Relaxed structures: Ta3Cu on amorphous ZrO2

The learned potential PET-MAD made the oxide and the electrode by melting and quenching. DFT then relaxed the atoms toward forces of 0.1 eV/Å.

A periodic stack of oxide and electrode (Cu18O84Ta55Zr42), relaxed in r2SCAN:
199
Lattice="10.5 0 0 0 10.5 0 0 0 26.1559" pbc="T T T"
Zr 3.203 2.807 0.134
O 6.442 5.509 0.114
Zr 0.841 6.13 0.126
Zr 3.38 9.708 0.202
Zr 9.019 9.511 0.521
Zr 9.747 2.532 0.761
O 7.778 7.781 0.769
O 10.443 0.508 1.015
O 10.46 7.907 1.005
O 0.091 4.534 1.141
Zr 6.508 1.271 1.225
O 5.025 2.906 1.253
O 4.77 8.386 1.267
O 3.031 0.918 1.408
O 7.74 2.974 1.441
O 4.549 5.864 1.855
O 7.494 10.04 1.894
O 2.503 3.418 2.003
Zr 6.467 4.576 1.987
O 1.836 6.311 2.05
O 2.302 9.072 2.013
Zr 6.691 8.2 2.381
Zr 1.367 0.594 2.596
O 10.469 2.469 2.817
O 7.16 6.255 2.825
Zr 3.623 7.449 2.784
Zr 0.605 7.852 2.949
O 5.51 1.13 3.112
Zr 1.042 4.397 3.079
Zr 3.889 2.61 3.297
O 0.14 9.762 3.604
O 5.45 3.985 3.7
O 10.357 6.135 3.731
O 8.263 4.243 3.777
O 5.244 7.984 3.898
O 2.396 1.426 4.039
O 8.246 8.218 3.958
O 8.243 0.937 4.162
O 2.213 7.712 4.265
O 2.775 4.303 4.362
Zr 8.455 6.132 4.517
Zr 9.084 2.707 4.663
Zr 6.119 0.966 5.027
O 0.371 3.716 5.042
Zr 9.061 9.707 5.078
O 4.456 2.281 5.519
O 6.588 6.079 5.647
O 7.093 2.705 5.669
Zr 5.611 4.212 5.748
O 4.654 10.11 5.701
O 10.348 8.338 5.938
O 7.114 9.883 5.873
Zr 5.813 8.155 6.027
Zr 2.021 3.916 6.199
O 3.951 7.433 6.332
Zr 1.823 7.841 6.306
O 9.232 1.383 6.611
O 1.581 5.815 6.802
Zr 3.507 0.693 6.934
O 1.811 1.995 6.988
O 4.054 4.747 6.984
O 2.313 9.549 7.293
Ta 7.905 5.631 7.502
Ta 7.814 2.87 7.62
Ta 9.297 7.944 7.8
Ta 7.904 10.326 7.82
Ta 0.098 1.628 8.133
Ta 4.087 6.512 8.075
Cu 5.555 4.229 8.455
Cu 6.479 7.63 8.541
Ta 0.906 6.173 8.675
Cu 5.048 9.546 8.837
Ta 5.773 1.504 9.074
Cu 1.974 3.347 9.244
Ta 2.235 8.744 9.217
Ta 9.784 3.978 9.465
Ta 10.038 9.812 9.733
Cu 8.206 6.594 9.981
Ta 8.453 1.538 10.081
Cu 5.535 6.045 10.229
Ta 3.357 0.802 10.263
Cu 3.041 6.262 10.326
Ta 7.075 3.977 10.468
Ta 7.344 9.179 10.528
Ta 4.242 3.509 10.628
Cu 0.002 7.481 10.598
Ta 0.78 1.803 11.082
Ta 4.589 8.439 11.186
Ta 1.322 4.679 11.46
Ta 6.099 1.323 11.886
Cu 0.89 9.661 11.863
Ta 9.245 5.512 12.055
Ta 8.857 0.154 12.366
Ta 1.974 7.426 12.378
Ta 8.995 2.942 12.511
Ta 6.665 6.552 12.555
Ta 3.917 5.398 12.769
Ta 3.301 2.485 12.921
Ta 9.264 8.018 12.951
Ta 3.136 10.274 12.971
Ta 6.205 3.728 13.396
Ta 6.579 9.401 13.379
Ta 0.363 0.946 13.884
Cu 0.341 6.222 14.044
Ta 1.023 3.79 14.06
Ta 4.346 8.108 14.095
Ta 7.573 1.589 14.57
Ta 1.194 8.836 14.685
Ta 4.944 1.116 14.787
Ta 8.483 4.95 14.823
Cu 7.482 7.554 14.95
Ta 5.564 5.826 15.177
Ta 2.613 6.467 15.322
Ta 3.795 3.774 15.391
Ta 8.87 9.746 15.382
Ta 2.181 1.534 15.693
Ta 9.738 2.518 15.879
Ta 9.945 7.096 16.259
Ta 6.494 3.49 16.382
Ta 3.271 9.618 16.376
Ta 6.25 9.651 16.428
Ta 1.001 4.805 16.749
Cu 4.707 7.567 16.927
Cu 7.232 6.317 17.003
Ta 0.268 10.127 17.028
Cu 8.925 4.507 17.507
Ta 7.887 1.158 17.567
Ta 3.804 5.384 17.638
Ta 4.823 1.137 17.702
Cu 2.706 2.972 17.796
Cu 8.336 8.623 17.769
Ta 1.749 7.501 18.005
Cu 0.165 2.552 18.18
O 6.327 2.6 18.248
Ta 2.039 0.429 18.678
Cu 3.963 9.007 18.76
O 4.671 4.833 19.384
O 7.293 7.82 19.447
O 8.378 4.905 19.524
O 5.259 0.834 19.742
O 7.974 1.144 19.652
Zr 6.59 5.991 19.657
Zr 0.06 5.331 19.875
Zr 6.927 9.808 19.923
O 1.2 7.16 19.992
O 2.973 1.872 20.208
O 10.309 3.176 20.165
Zr 4.838 2.845 20.26
O 0.794 0.591 20.384
Zr 8.297 2.984 20.413
Zr 3.304 6.004 20.618
Zr 0.465 9.124 20.662
O 1.817 4.611 20.75
O 8.845 9.466 20.922
O 6.511 3.828 21.123
O 5.357 9.175 21.147
O 5.329 6.519 21.201
Zr 3.746 0.015 21.335
Zr 1.4 2.533 21.286
O 9.838 5.582 21.729
O 2.22 9.132 21.785
O 3.97 4.201 21.892
O 4.951 1.661 22.1
O 8.777 2.924 22.384
O 2.258 1.166 22.602
O 3.099 6.81 22.576
O 0.001 8.357 22.651
Zr 5.252 7.815 22.872
Zr 8.614 9.27 22.942
O 7.287 7.733 22.978
O 1.109 3.495 23.163
Zr 5.837 4.124 23.168
O 7.138 0.186 23.306
O 4.273 9.624 23.403
Zr 9.7 4.767 23.521
O 9.908 0.505 23.595
Zr 2.779 4.79 23.594
Zr 1.771 8.122 23.556
O 7.561 5.137 23.652
Zr 5.037 1.027 24.029
Zr 8.313 1.751 24.022
O 4.792 5.66 23.977
O 1.139 6.07 24.107
Zr 1.254 1.084 24.313
O 6.456 2.564 24.328
O 4.034 3.18 24.328
O 5.66 7.754 24.938
O 8.817 8.707 24.895
O 1.585 9.676 24.929
O 9.412 3.191 24.987
O 3.257 0.98 25.115
Zr 7.607 6.849 25.051
O 9.481 5.994 25.229
O 2.843 7.642 25.594
O 2.811 4.94 25.753
O 1.227 2.408 25.87
O 5.403 0.279 26.037
O 8.252 0.979 26.022
Zr 4.517 6.402 26.007

A periodic stack of oxide and electrode (Cu18O84Ta55Zr42), relaxed in r2SCAN:
199
Lattice="10.5 0 0 0 10.5 0 0 0 26.4784" pbc="T T T"
Zr 6.988 1.057 0.034
O 8.055 9.765 0.002
Zr 2.19 2.923 0.315
Zr 7.011 5.679 0.311
Zr 9.474 3.102 0.531
O 3.246 8.444 0.531
O 3.013 0.95 0.577
O 0.73 4.404 0.955
Zr 9.237 8.656 1.298
O 0.357 1.918 1.426
O 7.817 2.49 1.537
O 3.022 6.145 1.465
O 8.739 4.897 1.563
O 0.264 6.971 1.561
O 5.859 0.858 1.877
O 6.011 4.97 2.027
O 0.573 9.492 2.019
O 3.512 3.095 2.058
Zr 2.076 8.148 2.065
O 8.734 10.403 2.34
Zr 3.932 1.109 2.539
O 8.162 7.623 2.601
Zr 3.98 4.957 2.795
O 3.438 9.611 2.776
Zr 0.196 5.361 2.864
Zr 0.139 0.721 3.042
Zr 7.523 4.087 3.107
Zr 7.302 0.639 3.569
O 2.044 1.324 3.599
O 6.096 9.348 3.664
O 6.353 2.64 3.823
O 1.92 4.748 3.77
O 4.774 6.64 3.831
O 9.123 1.79 3.961
O 2.435 7.646 3.959
O 9.396 4.385 4.084
O 10.482 6.759 4.435
Zr 7.346 7.907 4.421
Zr 4.321 8.652 4.394
O 4.371 0.777 4.661
O 4.309 4.074 4.708
O 7.214 5.648 4.713
O 8.295 9.661 4.83
O 0.487 10.283 5.06
Zr 2.285 0.698 5.579
Zr 5.418 2.326 5.681
Zr 2.259 4.013 5.714
O 7.249 1.419 5.758
O 0.848 2.475 5.783
Zr 9.255 5.667 5.834
Zr 5.269 5.811 5.772
Zr 1.677 7.134 5.758
O 5.679 7.813 5.811
Zr 9.236 2.236 5.95
O 3.03 9.118 6.046
O 3.251 5.928 6.154
O 8.468 7.516 6.234
O 0.746 5.287 6.367
Zr 9.587 9.398 6.365
O 3.369 2.392 6.472
O 8.648 3.941 6.694
O 5.747 4.053 6.835
O 0.408 8.019 7.017
O 9.54 0.812 7.373
Ta 3.477 9.451 8.059
Cu 5.769 0.485 8.448
Ta 3.418 1.632 8.428
Cu 8.416 7.396 8.383
Cu 8.287 4.548 8.575
Ta 0.782 0.809 8.685
Cu 0.769 3.524 8.739
Ta 5.285 4.097 8.755
Cu 0.904 5.968 8.942
Ta 0.755 8.624 8.96
Ta 8.451 10.379 9.049
Cu 7.267 2.213 9.14
Cu 2.861 4.459 9.254
Ta 3.279 7.221 9.718
Ta 6.163 6.559 9.773
Ta 5.664 9.217 10.352
Ta 9.258 5.769 10.628
Ta 9.67 2.98 10.655
Ta 2.732 9.984 10.744
Ta 2.1 2.307 10.829
Ta 8.583 8.371 10.759
Ta 5.052 1.601 10.868
Ta 6.984 3.951 10.924
Cu 1.196 4.862 11.058
Ta 10.46 0.095 11.226
Ta 4.425 4.625 11.391
Ta 7.912 1.07 11.527
Ta 1.074 7.777 11.628
Ta 4.251 7.653 12.255
Ta 7.107 6.658 12.365
Ta 6.913 9.655 13.039
Ta 0.554 3.046 13.139
Ta 2.608 5.481 13.054
Ta 8.289 3.869 13.198
Ta 4.324 10.332 13.213
Ta 3.271 2.521 13.324
Ta 1.372 0.224 13.516
Ta 6.113 2.092 13.517
Ta 10.25 5.976 13.457
Ta 9.631 8.769 13.566
Ta 5.427 4.989 13.969
Ta 1.722 7.981 14.449
Ta 9.04 1.226 14.505
Ta 5.7 8.009 14.797
Ta 7.861 6.157 15.056
Cu 8.085 9.094 15.416
Ta 1.885 4.996 15.523
Cu 3.679 6.761 15.474
Ta 9.753 4.114 15.558
Ta 1.301 2.107 15.742
Ta 4.343 2.845 15.809
Ta 3.151 10.235 15.823
Ta 7.13 3.254 15.881
Ta 6.094 0.33 16.003
Ta 0.259 9.91 16.137
Ta 10.102 7.039 16.405
Ta 5.721 5.656 16.697
Cu 8.49 10.395 17.296
Ta 1.921 7.854 17.443
Ta 4.676 8.508 17.45
Ta 9.502 2.273 17.472
Ta 7.369 7.92 17.547
Cu 3.372 5.523 17.761
Cu 1.571 0.696 17.993
Cu 2.711 3.116 17.959
Ta 0.66 4.812 18
Ta 8.257 5.005 17.977
Ta 4.173 0.804 18.069
Cu 7.024 1.512 18.186
Ta 5.291 3.367 18.322
Cu 5.321 6.37 19.055
O 4.31 9.556 19.221
Cu 9.66 0.609 19.333
Cu 0.773 2.43 19.398
O 7.863 8.393 19.391
Zr 9.909 8.119 19.488
O 1.722 8.257 19.643
O 8.048 4.379 19.942
O 1.081 5.379 19.895
O 5.45 3.757 20.233
Zr 2.763 6.476 20.262
Zr 6.026 8.862 20.369
O 9.795 9.766 20.709
Zr 2.651 10.023 20.706
Zr 9.944 4.564 20.756
O 9.639 6.661 20.915
O 4.599 7.301 20.968
Zr 3.772 2.991 21.179
O 2.296 1.55 21.313
O 3.158 4.861 21.454
O 6.939 10.371 21.46
Zr 6.989 3.553 21.588
O 4.395 10.028 21.64
O 7.013 7.451 21.662
O 5.344 2.236 22.345
O 1.985 6.928 22.311
Zr 8.817 10.481 22.383
O 0.555 3.765 22.532
O 8.624 4.637 22.512
O 8.09 2.121 22.555
O 1.622 9.865 22.559
Zr 8.686 6.806 22.745
O 5.93 4.724 22.794
Zr 5.414 6.815 22.858
Zr 5.606 0.281 23.138
O 9.483 8.658 23.16
O 10.272 1.158 23.278
Zr 1.792 1.477 23.315
O 3.102 3.211 23.286
Zr 2.019 5.117 23.292
Zr 1.051 8.236 23.718
Zr 9.466 3.03 23.829
O 10.488 6.328 23.794
O 5.366 8.652 23.765
O 7.42 10.189 23.973
O 3.484 0.607 24.091
O 4.045 5.786 24.081
O 7.176 6.798 24.11
Zr 5.018 3.556 24.394
O 2.879 8.304 24.67
O 5.827 1.754 24.944
O 1.065 2.565 25.093
Zr 6.943 8.544 25.229
O 1.841 5.697 25.32
O 9.409 4.472 25.384
O 8.64 1.986 25.534
O 6.486 4.314 25.578
O 0.343 8.167 25.691
Zr 3.649 9.988 25.75
O 3.707 3.804 25.91
Zr 3.549 6.691 25.93
Zr 10.462 6.167 25.999
O 5.574 9.94 26.037
O 5.602 7.047 26.292
O 8.434 7.16 26.35

A periodic stack of oxide and electrode (Cu18O84Ta55Zr42), relaxed in r2SCAN:
199
Lattice="10.5 0 0 0 10.5 0 0 0 25.9803" pbc="T T T"
Zr 4.288 0.657 0.007
Zr 7.795 2.199 0.056
O 2.819 2.346 0.092
O 7.247 7.478 0.206
O 5.593 2.368 0.302
O 9.296 3.643 0.35
Zr 4.167 4.056 0.359
O 5.75 5.322 0.543
O 1.559 8.163 0.515
Zr 7.174 9.523 0.534
O 0.604 0.765 0.791
O 2.729 5.406 0.83
O 9.399 9.03 0.82
O 8.246 0.656 1.308
O 2.979 10.328 1.282
O 5.682 0.137 1.594
O 1.038 3.303 1.704
O 0.207 5.883 1.656
O 8.039 5.685 1.823
O 7.381 3.034 1.967
Zr 5.999 6.788 2.009
Zr 9.312 7.316 2.025
O 4.497 8.127 2.001
Zr 2.524 1.686 2.215
Zr 9.893 0.097 2.353
O 3.809 3.521 2.418
Zr 9.194 3.977 2.437
Zr 2.354 8.757 2.352
O 7.121 8.516 2.49
Zr 5.62 2.041 2.661
Zr 1.954 4.896 2.768
O 0.24 8.624 2.943
O 9.72 2.033 3.112
O 2.293 6.877 3.142
O 1.431 0.19 3.379
Zr 5.333 9.551 3.405
O 4.031 0.868 3.663
O 6.626 0.613 3.921
O 0.208 4.427 3.928
O 5.715 6.395 3.94
O 9.083 7.018 4.07
O 3.453 8.98 4.236
O 2.082 2.465 4.377
O 9.292 10.283 4.388
O 8.302 4.037 4.468
O 5.564 2.952 4.661
O 2.813 5.048 4.745
Zr 0.113 2.412 4.869
Zr 10.209 8.541 5.038
Zr 2.551 0.288 5.157
Zr 2.606 7.11 5.171
O 6.111 8.921 5.236
Zr 3.788 3.445 5.5
Zr 9.57 5.456 5.503
Zr 7.592 10.354 5.537
O 0.654 6.698 5.56
O 1.593 9.004 5.787
Zr 5.977 6.953 5.853
Zr 6.989 3.613 5.981
O 0.733 0.992 6.216
O 7.786 1.736 6.306
O 5.206 4.834 6.28
O 7.635 5.766 6.309
O 8.645 8.612 6.333
O 10.135 3.626 6.394
O 3.367 1.629 6.533
O 4.086 7.245 6.452
Cu 1.242 8.767 7.826
Cu 6.218 9.546 7.981
Ta 0.204 0.972 8.194
Cu 10.394 6.467 8.164
Cu 3.101 7.032 8.171
Ta 9.076 9.117 8.231
Ta 7.96 1.151 8.322
Ta 4.754 4.732 8.261
Ta 3.246 2.351 8.448
Ta 9.782 3.824 8.369
Ta 7.889 5.87 8.363
O 1.246 2.839 8.588
Cu 5.615 7.245 8.748
Cu 5.369 1.016 9.069
Ta 1.944 4.856 9.253
Ta 6.956 3.525 9.415
Ta 4.07 9.218 9.803
Ta 1.248 7.351 10.059
Cu 8.964 7.466 10.16
Ta 1.466 10.072 10.175
Ta 6.896 8.901 10.312
Cu 9.045 2.478 10.479
Cu 6.353 5.724 10.625
Ta 3.868 6.476 10.648
Ta 4.253 3.669 10.906
Ta 9.71 5.09 10.904
Ta 9.368 10.404 10.906
Ta 1.164 2.758 10.956
Ta 3.636 1.096 11.106
Ta 6.8 1.229 11.221
Cu 5.375 7.694 12.155
Ta 1.854 5.521 12.296
Ta 2.508 8.643 12.318
Cu 5.171 9.933 12.297
Ta 10.171 7.811 12.374
Ta 7.07 3.769 12.616
Ta 7.699 6.539 12.587
Ta 1.139 0.714 12.794
Ta 8.991 1.798 13.071
Ta 7.57 9.579 13.123
Ta 4.772 5.247 13.208
Ta 2.922 2.941 13.335
Cu 3.57 0.337 13.684
Ta 9.89 4.796 13.729
Ta 5.943 1.519 13.963
Cu 6.099 7.542 14.41
Ta 10.098 9.768 14.409
Ta 3.535 7.362 14.471
Ta 0.831 7.144 14.737
Ta 0.42 2.333 15.141
Ta 8.59 7.617 15.116
Ta 7.318 5.318 15.2
Ta 2.251 4.73 15.317
Ta 8.036 2.92 15.44
Ta 2.08 9.604 15.388
Ta 5.278 9.721 15.417
Ta 5.08 3.742 15.55
Ta 8.142 0.345 15.86
Ta 3.259 1.742 15.951
Ta 10.081 5.166 16.551
Ta 4.939 6.525 16.58
Ta 5.774 1.379 17.115
Ta 0.539 0.469 17.238
Ta 2.119 6.749 17.182
Ta 10.197 8.239 17.409
Ta 6.896 8.737 17.418
Cu 1.202 3.11 17.514
Ta 3.633 9.07 17.51
Cu 9.337 2.4 17.584
Cu 6.925 4.059 17.568
Cu 7.915 6.44 17.553
Ta 3.529 4.184 17.929
Cu 8.698 0.162 18.384
Ta 2.789 1.367 18.724
O 2.291 5.617 18.933
O 5.36 1.276 19.187
O 7.241 9.529 19.402
O 3.253 9.935 19.431
O 7.169 3.417 19.507
O 4.705 4.898 19.535
O 10.22 8.21 19.539
Zr 3.966 6.78 19.613
O 9.994 4.581 19.947
Zr 5.273 9.831 19.931
Zr 0.656 6.276 20.006
Zr 5.215 3.088 20.163
Zr 1.133 9.725 20.29
Zr 8.337 8.069 20.367
O 5.451 7.834 20.647
O 2.025 1.278 20.685
O 7.55 6.257 20.829
O 2.19 7.537 20.782
Zr 0.757 2.963 20.88
Zr 8.205 4.258 20.87
O 10.006 10.454 21.338
O 1.555 4.746 21.421
O 9.861 7.069 21.741
O 9.404 2.743 21.767
O 4.741 10.437 21.785
O 4.147 2.824 21.948
O 6.36 4.275 21.965
O 3.996 5.965 21.967
Zr 5.96 6.571 22.235
O 2.187 9.621 22.151
O 7.586 8.793 22.387
O 7.026 1.343 22.451
Zr 2.981 0.926 22.646
Zr 2.889 7.73 22.765
Zr 8.988 0.868 22.893
O 1.687 2.532 22.876
Zr 2.741 4.401 23.054
O 4.851 8.11 23.199
Zr 5.825 2.86 23.368
Zr 6.007 9.966 23.373
Zr 9.286 7.675 23.5
O 7.457 6.401 23.696
O 4.701 1.166 23.936
O 0.927 7.86 24.033
O 9.663 9.643 24.007
O 2.731 6.216 24.116
O 4.365 4.014 24.299
O 2.342 0.113 24.549
O 9.737 1.796 24.553
O 7.239 3.695 24.605
O 1.224 4.36 24.671
O 7.425 0.447 24.766
O 9.612 6.384 25.171
O 5.453 9.521 25.286
Zr 0.758 9.668 25.31
Zr 7.721 5.531 25.542
Zr 1.217 6.295 25.558
Zr 0.686 2.72 25.677

A periodic stack of oxide and electrode (Cu18O84Ta55Zr42), relaxed in r2SCAN:
199
Lattice="10.5 0 0 0 10.5 0 0 0 25.7039" pbc="T T T"
O 6.164 4.05 0.017
Zr 3.481 9.67 0.036
Zr 7.767 5.472 0.089
O 8.047 0.225 0.168
O 2.196 6.13 0.246
Zr 7.209 8.858 0.15
O 8.695 3.342 0.258
Zr 6.945 2.118 0.388
Zr 4.261 6.184 0.558
O 10.43 1.551 1.074
O 8.475 7.448 1.063
O 0.62 4.015 1.332
O 3.8 8.11 1.339
O 2.668 0.302 1.415
O 10.487 9.359 1.396
O 3.552 4.442 1.721
O 5.391 1.701 1.774
O 0.435 6.851 2.002
O 6.178 9.271 1.991
O 8.096 4.907 2.082
O 5.554 6.419 2.161
O 7.824 1.984 2.26
Zr 9.419 3.259 2.348
Zr 1.046 0.522 2.529
Zr 1.738 5.353 2.499
Zr 4.084 2.814 2.907
Zr 9.564 8.171 2.987
Zr 6.7 0.445 3.188
Zr 4.654 8.144 3.215
O 8.488 9.907 3.449
O 2.319 1.89 3.509
Zr 6.822 5.57 3.489
O 3.074 6.714 3.511
O 10.303 1.833 3.693
O 0.06 4.467 3.741
O 5.436 4.053 3.87
O 8.058 7.131 3.937
O 0.469 9.702 4.027
O 2.672 4.244 4.278
O 5.032 1.522 4.447
O 3.324 9.293 4.544
O 5.845 9.514 4.548
O 0.08 7.256 4.661
O 7.637 1.423 4.839
O 7.893 4.337 4.849
O 5.476 6.831 4.773
Zr 1.118 2.955 5.002
Zr 9.392 0.424 5.174
Zr 3.856 5.575 5.282
Zr 9.524 5.634 5.369
Zr 1.624 8.475 5.375
Zr 6.445 2.906 5.565
Zr 4.448 0.073 5.87
Zr 6.813 8.171 5.941
O 10.064 2.202 6.137
O 0.59 4.63 6.224
O 2.562 6.823 6.204
O 4.872 4.103 6.332
O 8.16 9.644 6.289
O 8.026 6.624 6.358
O 5.846 1.375 7.022
O 5.136 8.834 6.98
Cu 0.787 10.1 7.219
Cu 2.399 1.338 7.445
Cu 7.979 3.959 7.833
Ta 10.146 1.984 8.112
Ta 0.322 4.998 8.15
Ta 4.724 4.608 8.237
Ta 2.638 6.559 8.205
Cu 2.932 9.317 8.208
Ta 8.718 10.111 8.194
Ta 8.356 6.483 8.273
Ta 5.237 7.435 8.611
Ta 6.707 2.06 8.727
Cu 5.714 10.038 8.69
Ta 0.066 8.142 8.782
Cu 3.995 1.079 9.33
Ta 2.331 3.356 9.26
Ta 1.488 0.105 9.845
Ta 7.458 8.521 9.95
Ta 9.223 3.985 10.082
Cu 8.724 1.361 10.307
Ta 6.655 5.247 10.293
Ta 3.899 5.887 10.73
Ta 4.012 9.11 10.737
Ta 4.792 3.135 10.759
Ta 1.631 7.896 10.914
Ta 9.386 6.781 10.968
Ta 6.322 0.422 11.127
Ta 1.195 5.232 11.062
Ta 0.714 2.238 11.158
Ta 9.756 9.647 11.19
Cu 3.235 1.245 11.748
Ta 5.932 7.511 11.904
Ta 7.389 3.129 11.953
Cu 9.374 1.188 12.626
Ta 10.066 3.832 12.965
Ta 2.694 3.883 12.951
Ta 1.868 9.872 12.981
Ta 5.227 5.034 13.138
Cu 5.117 2.283 13.207
Ta 3.311 7.341 13.187
Cu 10.398 8.05 13.18
Ta 7.881 8.797 13.237
Ta 8.052 5.827 13.315
Ta 5.041 9.909 13.422
Cu 0.982 1.704 13.722
Ta 7.294 1.093 13.973
Ta 0.871 5.878 14.075
Cu 3.208 1.336 14.372
Ta 9.714 10.201 14.751
Cu 9.48 2.279 14.886
Ta 5.907 7.165 14.871
Cu 4.106 3.571 15.212
Ta 6.84 3.775 15.153
Ta 1.341 8.215 15.474
Ta 1.556 3.544 15.598
Cu 1.543 0.253 15.699
Ta 9.352 4.63 15.711
Ta 9.191 7.444 15.675
Ta 3.906 9.202 15.731
Ta 5.296 1.389 15.807
Ta 3.248 6.131 15.761
Ta 7.007 9.565 15.88
Ta 7.955 1.612 16.825
Ta 0.737 5.909 17.138
Ta 0.202 1.934 17.319
Ta 5.149 4.681 17.334
Ta 7.436 5.96 17.286
Ta 10.052 9.68 17.409
Ta 2.891 1.138 17.594
Ta 5.173 7.559 17.699
Cu 5.377 10.355 17.84
Cu 7.835 8.463 17.946
Ta 2.272 8.844 17.976
O 7.837 2.029 18.799
O 0.307 2.559 19.192
O 5.354 3.79 19.153
O 7.872 5.544 19.231
O 0.375 5.718 19.202
O 0.36 9.297 19.23
O 3.171 1.535 19.496
Zr 7.711 0.1 19.706
O 5.743 0.413 19.696
O 5.023 8.105 19.747
Zr 7.364 3.682 19.764
O 2.124 7.644 19.888
Zr 0.93 0.715 20.118
O 2.89 4.535 20.06
Zr 3.7 6.464 20.156
Zr 7.018 7.147 20.205
Zr 10.494 7.534 20.24
Zr 0.921 4.064 20.385
Zr 4.051 10.021 20.382
Zr 4.232 2.944 20.638
O 8.174 8.785 20.671
O 9.447 0.776 20.85
O 8.964 3.734 21.162
O 2.205 10.098 21.365
O 1.615 2.361 21.528
O 6.306 3.182 21.526
O 5.651 6.303 21.501
O 8.886 6.609 21.455
O 4.287 1.234 21.819
O 7.202 0.322 21.981
O 0.179 8.63 22.004
O 0.808 5.132 22.107
O 3.197 6.93 22.19
O 4.729 9.125 22.223
Zr 8.497 1.982 22.388
O 3.8 3.822 22.443
Zr 8.755 9.259 22.639
Zr 9.296 5.192 22.826
Zr 2.185 8.724 22.974
Zr 5.502 0.357 23.295
Zr 2.668 1.976 23.31
Zr 5.296 7.375 23.291
O 9.392 0.473 23.469
O 9.663 3.241 23.515
Zr 5.627 3.797 23.578
O 7.384 5.081 23.63
Zr 2.404 5.551 23.603
O 6.949 8.68 23.561
O 1.108 7.04 23.799
O 3.219 10.491 23.825
O 7.005 2.054 23.919
O 4.444 5.478 24.234
O 4.571 2.14 24.26
O 1.954 3.724 24.335
O 3.703 7.929 24.448
O 1.055 1.378 24.505
O 9.314 8.649 24.637
O 9.661 5.694 24.907
O 1.402 9.174 24.994
Zr 0.238 3.107 25.25
O 5.448 10.092 25.21
O 6.193 6.973 25.339
Zr 10.195 10.479 25.335
Zr 0.288 7.396 25.695
